Relaxed structures from a DFT study of Bi on Rh's site at the 1/2⟨110⟩ 60° dislocation in Rh (Fm-3m)

They can include metastable forms and reference structures, such as a clean host or a free molecule. Learned potentials proposed many of the starting structures, and made any amorphous part.

The defect in the dipole's cell (BiRh629), relaxed in PBEsol with the first 420 atoms held:
630
Lattice="40.6923 0 -0.6684 1.2043 26.2167 0.6924 0 0 8.0214" pbc="T T T"
Rh 39.639 9.877 -0.299
Rh 22.783 5.244 -0.15
Rh 38.204 7.618 -0.202
Rh 35.098 9.699 -0.171
Rh 36.579 11.949 -0.233
Rh 33.527 14.043 -0.163
Rh 33.828 0.95 -0.06
Rh 30.61 3.037 -0.112
Rh 35.337 3.162 -0.056
Rh 27.461 5.187 -0.125
Rh 32.133 5.243 -0.098
Rh 36.815 5.379 -0.078
Rh 24.398 7.395 -0.107
Rh 29.011 7.377 -0.102
Rh 19.806 7.525 -0.113
Rh 33.62 7.463 -0.122
Rh 25.966 9.565 -0.075
Rh 30.534 9.587 -0.102
Rh 21.406 9.667 -0.066
Rh 32.038 11.811 -0.119
Rh 38.6 1.124 0.007
Rh 40.088 3.338 0.003
Rh 2.021 7.829 0.24
Rh 33.509 24.956 0.602
Rh 0.868 5.543 0.703
Rh 35.343 20.712 0.672
Rh 36.815 22.917 0.705
Rh 38.303 25.131 0.701
Rh 2.701 1.299 0.774
Rh 40.088 20.876 0.786
Rh 41.566 23.092 0.764
Rh 7.524 1.367 0.937
Rh 4.237 3.482 0.891
Rh 40.325 14.306 0.942
Rh 38.699 18.637 0.91
Rh 12.33 1.321 1.006
Rh 9.119 3.534 1.036
Rh 40.47 7.722 1.049
Rh 38.845 12.043 1.031
Rh 37.264 16.377 1.008
Rh 13.991 3.427 1.091
Rh 5.761 5.64 1.101
Rh 37.373 9.78 1.11
Rh 35.793 14.118 1.095
Rh 34.191 18.426 1.138
Rh 31.446 0.884 1.229
Rh 25.124 5.201 1.198
Rh 29.797 5.202 1.227
Rh 20.435 5.313 1.179
Rh 34.471 5.305 1.249
Rh 15.682 5.508 1.171
Rh 10.679 5.668 1.161
Rh 22.096 7.448 1.227
Rh 26.704 7.371 1.234
Rh 31.317 7.41 1.23
Rh 35.918 7.533 1.186
Rh 17.535 7.624 1.223
Rh 13.092 7.872 1.235
Rh 32.817 9.634 1.207
Rh 34.31 11.87 1.167
Rh 36.211 1.033 1.312
Rh 32.972 3.09 1.255
Rh 37.709 3.246 1.306
Rh 39.172 5.462 1.281
Rh 8.712 7.89 1.279
Rh 23.683 9.601 1.267
Rh 28.251 9.561 1.252
Rh 19.139 9.757 1.275
Rh 14.644 9.988 1.295
Rh 10.167 10.113 1.344
Rh 29.769 11.771 1.255
Rh 16.198 12.118 1.341
Rh 4.257 7.856 1.431
Rh 5.706 10.07 1.444
Rh 7.198 12.293 1.428
Rh 11.697 12.292 1.371
Rh 13.247 14.443 1.402
Rh 8.709 14.504 1.432
Rh 2.382 25.305 1.436
Rh 2.685 12.212 1.54
Rh 4.172 14.444 1.496
Rh 1.112 16.556 1.548
Rh 5.676 16.668 1.478
Rh 10.244 16.691 1.451
Rh 2.59 18.792 1.498
Rh 7.199 18.879 1.478
Rh 11.812 18.861 1.483
Rh 4.077 21.012 1.474
Rh 8.749 21.069 1.501
Rh 5.6 23.218 1.488
Rh 7.151 25.407 1.544
Rh 1.209 9.975 1.613
Rh 10.326 23.24 1.551
Rh 11.919 25.398 1.622
Rh 34.413 22.821 1.972
Rh 35.906 25.035 1.999
Rh 0.304 1.219 2.051
Rh 1.797 3.434 2.077
Rh 37.731 20.793 2.1
Rh 39.194 23.009 2.075
Rh 40.692 25.222 2.07
Rh 5.11 1.342 2.204
Rh 40.986 18.722 2.196
Rh 9.931 1.367 2.315
Rh 6.673 3.512 2.323
Rh 3.327 5.594 2.303
Rh 41.111 12.137 2.288
Rh 39.531 16.474 2.272
Rh 36.434 18.532 2.334
Rh 11.568 3.517 2.406
Rh 39.639 9.877 2.374
Rh 36.579 11.949 2.441
Rh 38.059 14.212 2.351
Rh 35.003 16.28 2.438
Rh 22.783 5.244 2.524
Rh 27.461 5.187 2.549
Rh 18.073 5.403 2.511
Rh 13.223 5.612 2.504
Rh 8.193 5.663 2.482
Rh 38.204 7.618 2.472
Rh 35.098 9.699 2.502
Rh 33.527 14.043 2.511
Rh 33.828 0.95 2.613
Rh 30.61 3.037 2.562
Rh 35.337 3.162 2.617
Rh 32.133 5.243 2.576
Rh 36.815 5.379 2.596
Rh 24.398 7.395 2.567
Rh 29.011 7.377 2.572
Rh 19.806 7.525 2.561
Rh 33.62 7.463 2.552
Rh 15.296 7.746 2.563
Rh 10.905 7.923 2.589
Rh 25.966 9.565 2.599
Rh 30.534 9.587 2.572
Rh 21.406 9.667 2.608
Rh 16.886 9.868 2.619
Rh 32.038 11.811 2.554
Rh 38.6 1.124 2.681
Rh 40.088 3.338 2.677
Rh 6.492 7.859 2.666
Rh 7.936 10.096 2.723
Rh 12.404 10.082 2.652
Rh 13.949 12.223 2.691
Rh 9.446 12.31 2.731
Rh 4.946 12.263 2.812
Rh 6.442 14.485 2.795
Rh 10.978 14.492 2.751
Rh 3.393 16.621 2.843
Rh 7.96 16.694 2.798
Rh 12.528 16.655 2.783
Rh 4.893 18.845 2.82
Rh 9.506 18.885 2.816
Rh 1.739 20.95 2.801
Rh 6.413 21.054 2.822
Rh 3.238 23.165 2.794
Rh 4.764 25.371 2.82
Rh 2.021 7.829 2.913
Rh 3.464 10.04 2.855
Rh 1.901 14.385 2.884
Rh 11.086 21.055 2.852
Rh 7.963 23.243 2.859
Rh 9.538 25.418 2.928
Rh 35.343 20.712 3.346
Rh 33.509 24.956 3.276
Rh 2.701 1.299 3.447
Rh 0.868 5.543 3.376
Rh 36.815 22.917 3.379
Rh 41.566 23.092 3.438
Rh 38.303 25.131 3.375
Rh 40.088 20.876 3.459
Rh 7.524 1.367 3.611
Rh 4.237 3.482 3.565
Rh 40.325 14.306 3.616
Rh 38.699 18.637 3.584
Rh 12.33 1.321 3.679
Rh 9.119 3.534 3.71
Rh 40.47 7.722 3.722
Rh 38.845 12.043 3.705
Rh 37.264 16.377 3.682
Rh 13.991 3.427 3.765
Rh 15.682 5.508 3.845
Rh 5.761 5.64 3.775
Rh 10.679 5.668 3.835
Rh 37.373 9.78 3.784
Rh 34.31 11.87 3.84
Rh 35.793 14.118 3.769
Rh 34.191 18.426 3.811
Rh 31.446 0.884 3.903
Rh 32.972 3.09 3.929
Rh 25.124 5.201 3.871
Rh 29.797 5.202 3.901
Rh 20.435 5.313 3.852
Rh 34.471 5.305 3.923
Rh 22.096 7.448 3.901
Rh 26.704 7.371 3.908
Rh 31.317 7.41 3.904
Rh 35.918 7.533 3.86
Rh 17.535 7.624 3.897
Rh 13.092 7.872 3.909
Rh 23.683 9.601 3.941
Rh 28.251 9.561 3.926
Rh 32.817 9.634 3.881
Rh 19.139 9.757 3.949
Rh 29.769 11.771 3.929
Rh 36.211 1.033 3.985
Rh 37.709 3.246 3.98
Rh 39.172 5.462 3.955
Rh 8.712 7.89 3.953
Rh 14.644 9.988 3.969
Rh 10.167 10.113 4.018
Rh 16.198 12.118 4.015
Rh 11.697 12.292 4.044
Rh 4.257 7.856 4.105
Rh 5.706 10.07 4.117
Rh 7.198 12.293 4.102
Rh 13.247 14.443 4.076
Rh 8.709 14.504 4.106
Rh 10.244 16.691 4.125
Rh 4.077 21.012 4.148
Rh 2.382 25.305 4.11
Rh 2.685 12.212 4.213
Rh 4.172 14.444 4.17
Rh 1.112 16.556 4.222
Rh 5.676 16.668 4.152
Rh 2.59 18.792 4.172
Rh 7.199 18.879 4.152
Rh 11.812 18.861 4.156
Rh 8.749 21.069 4.175
Rh 5.6 23.218 4.161
Rh 10.326 23.24 4.225
Rh 7.151 25.407 4.217
Rh 1.209 9.975 4.286
Rh 11.919 25.398 4.295
Rh 34.413 22.821 4.646
Rh 0.304 1.219 4.725
Rh 39.194 23.009 4.749
Rh 35.906 25.035 4.672
Rh 40.692 25.222 4.744
Rh 1.797 3.434 4.751
Rh 37.731 20.793 4.774
Rh 5.11 1.342 4.877
Rh 39.531 16.474 4.946
Rh 40.986 18.722 4.87
Rh 9.931 1.367 4.989
Rh 6.672 3.512 4.996
Rh 3.327 5.594 4.977
Rh 39.639 9.877 5.048
Rh 41.111 12.137 4.962
Rh 38.059 14.212 5.025
Rh 36.434 18.532 5.008
Rh 11.568 3.517 5.079
Rh 38.204 7.618 5.146
Rh 36.579 11.949 5.114
Rh 35.003 16.28 5.112
Rh 30.61 3.037 5.236
Rh 22.783 5.244 5.198
Rh 27.461 5.187 5.223
Rh 32.133 5.243 5.25
Rh 18.073 5.403 5.184
Rh 13.223 5.612 5.177
Rh 8.193 5.663 5.156
Rh 24.398 7.395 5.241
Rh 29.011 7.377 5.246
Rh 19.806 7.525 5.234
Rh 33.62 7.463 5.226
Rh 15.296 7.746 5.237
Rh 30.534 9.587 5.246
Rh 35.098 9.699 5.176
Rh 32.038 11.811 5.228
Rh 33.527 14.043 5.185
Rh 33.828 0.95 5.287
Rh 35.337 3.162 5.291
Rh 40.088 3.338 5.35
Rh 36.815 5.379 5.27
Rh 6.492 7.859 5.34
Rh 10.905 7.923 5.263
Rh 25.966 9.565 5.272
Rh 21.406 9.667 5.282
Rh 16.886 9.868 5.293
Rh 12.404 10.082 5.325
Rh 38.6 1.124 5.354
Rh 7.936 10.096 5.397
Rh 13.949 12.223 5.365
Rh 9.446 12.31 5.404
Rh 10.978 14.492 5.425
Rh 3.464 10.04 5.529
Rh 4.946 12.263 5.486
Rh 6.442 14.485 5.469
Rh 3.393 16.621 5.517
Rh 7.96 16.694 5.472
Rh 12.528 16.655 5.456
Rh 4.893 18.845 5.494
Rh 9.506 18.885 5.49
Rh 1.739 20.95 5.475
Rh 6.413 21.054 5.496
Rh 11.086 21.055 5.526
Rh 3.238 23.165 5.468
Rh 7.963 23.243 5.533
Rh 4.764 25.371 5.494
Rh 2.021 7.829 5.587
Rh 1.901 14.385 5.557
Rh 9.538 25.418 5.602
Rh 33.509 24.956 5.95
Rh 0.868 5.543 6.05
Rh 35.343 20.712 6.02
Rh 38.303 25.131 6.049
Rh 2.701 1.299 6.121
Rh 40.088 20.876 6.133
Rh 36.815 22.917 6.052
Rh 41.566 23.092 6.112
Rh 4.237 3.482 6.239
Rh 7.524 1.367 6.284
Rh 40.325 14.306 6.29
Rh 38.699 18.637 6.258
Rh 12.33 1.321 6.353
Rh 13.991 3.427 6.438
Rh 9.119 3.534 6.383
Rh 5.761 5.64 6.449
Rh 40.47 7.722 6.396
Rh 38.845 12.043 6.378
Rh 35.793 14.118 6.442
Rh 37.264 16.377 6.356
Rh 25.124 5.201 6.545
Rh 20.435 5.313 6.526
Rh 15.682 5.508 6.518
Rh 10.679 5.668 6.509
Rh 35.918 7.533 6.533
Rh 37.373 9.78 6.457
Rh 34.31 11.87 6.514
Rh 34.191 18.426 6.485
Rh 31.446 0.884 6.576
Rh 32.972 3.09 6.603
Rh 29.797 5.202 6.575
Rh 34.471 5.305 6.596
Rh 39.172 5.462 6.629
Rh 22.096 7.448 6.574
Rh 26.704 7.371 6.581
Rh 31.317 7.41 6.577
Rh 17.535 7.624 6.571
Rh 8.712 7.89 6.627
Rh 13.092 7.872 6.583
Rh 23.683 9.601 6.614
Rh 28.251 9.561 6.599
Rh 32.817 9.634 6.554
Rh 19.139 9.757 6.622
Rh 14.644 9.988 6.643
Rh 29.769 11.771 6.602
Rh 36.211 1.033 6.659
Rh 37.709 3.246 6.654
Rh 10.167 10.113 6.691
Rh 16.198 12.118 6.689
Rh 11.697 12.292 6.718
Rh 4.257 7.856 6.778
Rh 5.706 10.071 6.791
Rh 7.198 12.293 6.775
Rh 4.172 14.444 6.843
Rh 13.247 14.443 6.75
Rh 8.709 14.504 6.78
Rh 5.676 16.668 6.826
Rh 10.244 16.691 6.799
Rh 2.59 18.792 6.846
Rh 7.199 18.879 6.826
Rh 11.812 18.861 6.83
Rh 4.077 21.012 6.821
Rh 8.749 21.069 6.848
Rh 5.6 23.218 6.835
Rh 2.382 25.305 6.784
Rh 2.685 12.212 6.887
Rh 1.112 16.556 6.895
Rh 10.326 23.24 6.898
Rh 7.151 25.407 6.891
Rh 1.209 9.975 6.96
Rh 11.919 25.398 6.969
Rh 34.413 22.821 7.319
Rh 35.906 25.035 7.346
Rh 0.304 1.219 7.398
Rh 1.797 3.434 7.424
Rh 37.731 20.793 7.447
Rh 39.194 23.009 7.422
Rh 40.692 25.222 7.417
Rh 40.986 18.722 7.544
Rh 5.11 1.342 7.551
Rh 41.111 12.137 7.635
Rh 39.531 16.474 7.62
Rh 9.931 1.367 7.662
Rh 6.672 3.512 7.67
Rh 3.327 5.594 7.651
Rh 38.059 14.212 7.698
Rh 36.434 18.532 7.681
Rh 11.568 3.517 7.753
Rh 8.193 5.663 7.829
Rh 35.003 16.28 7.785
Rh 18.073 5.403 7.858
Rh 13.223 5.612 7.851
Rh 15.296 7.746 7.911
Rh 10.905 7.924 7.936
Rh 6.492 7.859 8.014
Rh 16.886 9.868 7.967
Rh 12.404 10.082 7.999
Rh 13.949 12.223 8.038
Rh 7.936 10.096 8.07
Rh 9.446 12.31 8.078
Rh 6.442 14.485 8.143
Rh 10.978 14.492 8.1
Rh 7.96 16.694 8.146
Rh 12.528 16.655 8.131
Rh 1.739 20.95 8.149
Rh 3.238 23.165 8.142
Rh 3.464 10.04 8.202
Rh 4.946 12.263 8.16
Rh 1.901 14.385 8.232
Rh 3.393 16.621 8.191
Rh 4.893 18.845 8.168
Rh 9.506 18.885 8.164
Rh 6.413 21.054 8.171
Rh 11.086 21.055 8.2
Rh 7.963 23.243 8.207
Rh 4.764 25.371 8.168
Rh 9.538 25.418 8.276
Rh 19.52 1.015 -0.279
Rh 24.294 0.862 -0.237
Rh 29.067 0.857 -0.163
Rh 25.887 3.019 -0.172
Rh 21.158 3.115 -0.207
Rh 27.503 11.75 -0.057
Rh 29.013 13.963 -0.054
Rh 22.964 11.807 -0.028
Rh 24.515 13.95 0.002
Rh 26.039 16.14 0.028
Rh 23.105 18.316 0.145
Rh 27.497 18.373 0.093
Rh 25.704 20.578 0.243
Rh 30.476 20.615 0.285
Rh 22.183 22.884 0.334
Rh 27.149 22.745 0.363
Rh 23.894 24.937 0.38
Rh 31.987 22.776 0.495
Rh 28.713 24.905 0.453
Rh 17.126 1.122 1.042
Rh 26.677 0.842 1.129
Rh 21.914 0.917 1.077
Rh 23.524 3.05 1.145
Rh 18.78 3.208 1.117
Rh 28.248 3.015 1.193
Rh 31.266 13.991 1.236
Rh 32.747 16.213 1.193
Rh 25.236 11.758 1.298
Rh 20.698 11.89 1.319
Rh 26.765 13.945 1.317
Rh 28.272 16.16 1.321
Rh 22.258 14.018 1.357
Rh 17.761 14.252 1.383
Rh 23.807 16.142 1.394
Rh 19.318 16.383 1.427
Rh 14.801 16.588 1.442
Rh 29.722 18.39 1.376
Rh 25.297 18.331 1.459
Rh 20.907 18.51 1.482
Rh 16.394 18.728 1.488
Rh 13.419 21.013 1.528
Rh 22.953 20.631 1.586
Rh 28.083 20.598 1.58
Rh 18.095 20.854 1.552
Rh 19.802 22.947 1.619
Rh 15.046 23.144 1.588
Rh 24.652 22.723 1.658
Rh 29.569 22.757 1.742
Rh 26.29 24.888 1.748
Rh 21.47 25.046 1.704
Rh 16.683 25.251 1.66
Rh 32.897 20.659 1.759
Rh 31.111 24.919 1.854
Rh 24.293 0.856 2.434
Rh 19.524 1.009 2.394
Rh 14.729 1.23 2.364
Rh 16.391 3.315 2.442
Rh 29.063 0.853 2.51
Rh 25.885 3.017 2.502
Rh 21.156 3.116 2.466
Rh 27.503 11.75 2.617
Rh 22.965 11.806 2.646
Rh 29.014 13.962 2.62
Rh 30.505 16.181 2.603
Rh 31.956 18.394 2.614
Rh 18.444 11.998 2.666
Rh 24.513 13.958 2.677
Rh 20.008 14.133 2.707
Rh 15.508 14.359 2.729
Rh 26.046 16.139 2.699
Rh 21.561 16.255 2.749
Rh 17.067 16.496 2.773
Rh 23.114 18.354 2.804
Rh 27.499 18.372 2.765
Rh 18.666 18.629 2.825
Rh 14.107 18.808 2.823
Rh 25.592 20.582 2.889
Rh 20.496 20.749 2.883
Rh 15.764 20.944 2.872
Rh 17.418 23.058 2.938
Rh 12.685 23.208 2.909
Rh 30.475 20.616 2.958
Rh 27.121 22.724 3.03
Rh 22.215 22.827 2.972
Rh 19.069 25.147 3.013
Rh 14.298 25.341 2.98
Rh 23.887 24.925 3.057
Rh 28.697 24.895 3.123
Rh 31.993 22.776 3.168
Rh 17.127 1.122 3.718
Rh 26.675 0.842 3.8
Rh 21.915 0.917 3.75
Rh 23.524 3.05 3.818
Rh 18.779 3.209 3.789
Rh 28.247 3.015 3.866
Rh 31.266 13.991 3.91
Rh 32.747 16.213 3.867
Rh 25.235 11.759 3.97
Rh 20.698 11.891 3.992
Rh 26.765 13.946 3.99
Rh 22.257 14.018 4.03
Rh 28.272 16.16 3.996
Rh 29.723 18.389 4.05
Rh 17.76 14.251 4.056
Rh 23.809 16.139 4.058
Rh 19.317 16.382 4.101
Rh 14.802 16.588 4.115
Rh 25.298 18.33 4.123
Rh 20.906 18.509 4.158
Rh 16.393 18.728 4.161
Rh 22.976 20.608 4.184
Rh 28.088 20.595 4.242
Rh 18.097 20.853 4.207
Rh 13.42 21.012 4.199
Rh 24.657 22.717 4.336
Rh 19.805 22.946 4.282
Rh 15.046 23.144 4.262
Rh 16.683 25.251 4.335
Rh 32.9 20.659 4.433
Rh 29.573 22.757 4.413
Rh 26.287 24.887 4.421
Rh 21.468 25.048 4.362
Rh 31.114 24.92 4.526
Rh 14.73 1.229 5.038
Rh 24.293 0.861 5.107
Rh 19.519 1.017 5.07
Rh 21.158 3.115 5.14
Rh 16.391 3.315 5.116
Rh 29.068 0.857 5.184
Rh 25.886 3.019 5.175
Rh 22.964 11.807 5.32
Rh 27.502 11.751 5.29
Rh 18.442 11.996 5.339
Rh 29.013 13.963 5.293
Rh 30.504 16.182 5.277
Rh 31.955 18.394 5.288
Rh 24.514 13.95 5.351
Rh 20.006 14.125 5.38
Rh 15.507 14.357 5.403
Rh 26.04 16.14 5.374
Rh 21.553 16.235 5.422
Rh 17.064 16.495 5.446
Rh 23.106 18.293 5.445
Rh 27.499 18.372 5.436
Rh 18.661 18.628 5.497
Rh 14.109 18.808 5.497
Rh 25.7 20.574 5.535
Rh 20.427 20.732 5.546
Rh 15.757 20.944 5.546
Rh 30.477 20.615 5.631
Rh 22.184 22.876 5.623
Rh 17.42 23.053 5.611
Rh 12.684 23.207 5.583
Rh 27.157 22.742 5.7
Rh 23.889 24.935 5.731
Rh 19.075 25.144 5.687
Rh 14.298 25.34 5.654
Rh 31.987 22.776 5.841
Rh 28.716 24.905 5.795
Rh 21.911 0.917 6.424
Rh 17.127 1.12 6.391
Rh 26.684 0.849 6.475
Rh 28.249 3.017 6.54
Rh 23.524 3.05 6.492
Rh 18.781 3.207 6.464
Rh 32.747 16.213 6.541
Rh 25.235 11.758 6.645
Rh 31.266 13.991 6.584
Rh 20.698 11.89 6.666
Rh 26.765 13.944 6.664
Rh 22.258 14.019 6.705
Rh 17.76 14.25 6.73
Rh 23.804 16.15 6.74
Rh 28.27 16.159 6.67
Rh 29.721 18.392 6.725
Rh 19.31 16.368 6.774
Rh 14.802 16.588 6.789
Rh 25.304 18.333 6.799
Rh 20.885 18.475 6.827
Rh 16.396 18.73 6.836
Rh 28.073 20.598 6.921
Bi 23.096 20.667 6.891
Rh 18.106 20.853 6.889
Rh 13.42 21.013 6.875
Rh 15.048 23.143 6.935
Rh 24.778 22.803 7.018
Rh 19.811 22.944 6.961
Rh 21.476 25.04 7.041
Rh 16.683 25.25 7.008
Rh 32.894 20.659 7.106
Rh 29.57 22.755 7.088
Rh 26.335 24.925 7.098
Rh 31.113 24.921 7.201
Rh 14.73 1.229 7.711
Rh 16.392 3.315 7.79
Rh 30.504 16.182 7.95
Rh 18.444 11.997 8.013
Rh 31.956 18.394 7.962
Rh 20.006 14.124 8.055
Rh 15.507 14.358 8.077
Rh 21.554 16.237 8.096
Rh 17.065 16.496 8.121
Rh 18.662 18.629 8.175
Rh 14.109 18.808 8.171
Rh 20.429 20.741 8.243
Rh 15.758 20.944 8.219
Rh 17.42 23.054 8.285
Rh 12.684 23.207 8.256
Rh 14.298 25.341 8.328
Rh 19.075 25.144 8.361
